Relaxed structures: P-6m2 WC(10-10) on Fm-3m NdTe(100)

5 cells of WC(10-10) on 2 of NdTe(100), with [2-423] along [001]; the film is strained by +0.1% and −2.4% in the plane and +0.7% along its normal. The learned potential PET-MAD placed the film on the substrate, for up to three pairs of terminations. DFT then relaxed up to 6 Å on each side of the interface, with the rest of the substrate held and the rest of the film rigid, and the same atoms of each slab alone.

The interface (25 C, 8 Nd, 8 Te and 25 W atoms), relaxed in r2SCAN+rVV10:
66
Lattice="4.4823 4.4823 0 -4.4823 4.4823 0 0 0 38.4" pbc="T T F"
Te -4.478 4.481 7.124
Te 0.004 4.481 7.124
Nd -2.237 2.242 7.578
Nd -2.237 6.724 7.578
Nd 0 4.479 10.491
Nd 0 8.961 10.491
Te -2.24 6.72 10.671
Te 2.242 6.72 10.671
Te -0.013 0.016 13.813
Te -0.012 4.498 13.815
Nd -2.254 2.258 13.862
Nd 2.229 2.257 13.854
Te -2.273 2.308 16.963
Te 2.203 2.303 16.987
Nd -0.039 0.069 18.046
Nd -0.04 4.557 18.038
C -0.485 3.276 20.205
C -3.224 4.169 20.213
C 3.105 5.023 20.215
C 0.357 5.921 20.196
C 2.176 2.36 20.418
W -2.303 2.356 20.93
W 0.378 1.474 21.006
W 1.303 4.16 21.011
W -1.424 5.037 21.009
W -0.502 7.72 21.011
C -0.967 1.914 22.667
C 2.63 3.704 22.705
C -0.062 4.598 22.676
C -2.755 5.493 22.703
C 0.843 7.282 22.666
W -0.062 0.116 23.536
W 0.83 2.804 23.539
W -1.857 3.699 23.525
W 1.733 5.498 23.526
W -0.954 6.392 23.539
C 2.179 2.357 25.216
C -0.51 3.253 25.216
C -3.199 4.15 25.216
C 3.076 5.046 25.216
C 0.386 5.943 25.216
W 0.386 1.46 26.069
W -2.304 2.357 26.069
W 1.282 4.15 26.069
W -1.407 5.046 26.069
W -0.511 7.735 26.069
C -0.962 1.909 27.749
C 2.623 3.701 27.749
C -0.066 4.598 27.749
C -2.755 5.494 27.749
C 0.831 7.287 27.749
W -0.064 0.116 28.614
W 0.833 2.805 28.614
W -1.857 3.701 28.614
W 1.729 5.494 28.614
W -0.96 6.391 28.614
C 2.176 2.356 30.317
C -0.513 3.253 30.317
C -3.203 4.149 30.317
C 3.073 5.045 30.317
C 0.383 5.942 30.317
W 0.385 1.46 31.071
W -2.304 2.356 31.071
W 1.281 4.149 31.071
W -1.408 5.045 31.071
W -0.512 7.735 31.071

The strained slab of P-6m2 WC(10-10) alone (25 C and 25 W atoms), relaxed in r2SCAN+rVV10:
50
Lattice="4.4823 4.4823 0 -4.4823 4.4823 0 0 0 24" pbc="T T F"
C 2.169 2.391 6.644
C -0.52 3.288 6.644
C -3.209 4.184 6.644
C 3.066 5.08 6.644
C 0.376 5.977 6.644
W 0.376 1.495 7.267
W -2.313 2.391 7.267
W 1.273 4.184 7.267
W -1.417 5.08 7.267
W -0.52 7.77 7.267
C -0.968 1.942 8.983
C 2.618 3.735 8.983
C -0.072 4.632 8.983
C -2.761 5.528 8.983
C 0.825 7.321 8.983
W -0.072 0.15 9.821
W 0.824 2.839 9.821
W -1.865 3.736 9.821
W 1.721 5.528 9.821
W -0.968 6.425 9.821
C 2.17 2.391 11.504
C -0.52 3.288 11.504
C -3.209 4.184 11.504
C 3.066 5.08 11.504
C 0.377 5.977 11.504
W 0.376 1.494 12.357
W -2.314 2.391 12.357
W 1.272 4.184 12.357
W -1.417 5.08 12.357
W -0.521 7.769 12.357
C -0.972 1.943 14.037
C 2.614 3.736 14.037
C -0.076 4.632 14.037
C -2.765 5.528 14.037
C 0.821 7.321 14.037
W -0.074 0.15 14.901
W 0.823 2.839 14.901
W -1.866 3.736 14.901
W 1.719 5.529 14.901
W -0.97 6.425 14.901
C 2.166 2.39 16.604
C -0.523 3.287 16.604
C -3.212 4.183 16.604
C 3.063 5.08 16.604
C 0.373 5.976 16.604
W 0.375 1.494 17.358
W -2.314 2.39 17.358
W 1.272 4.183 17.358
W -1.418 5.079 17.358
W -0.521 7.769 17.358
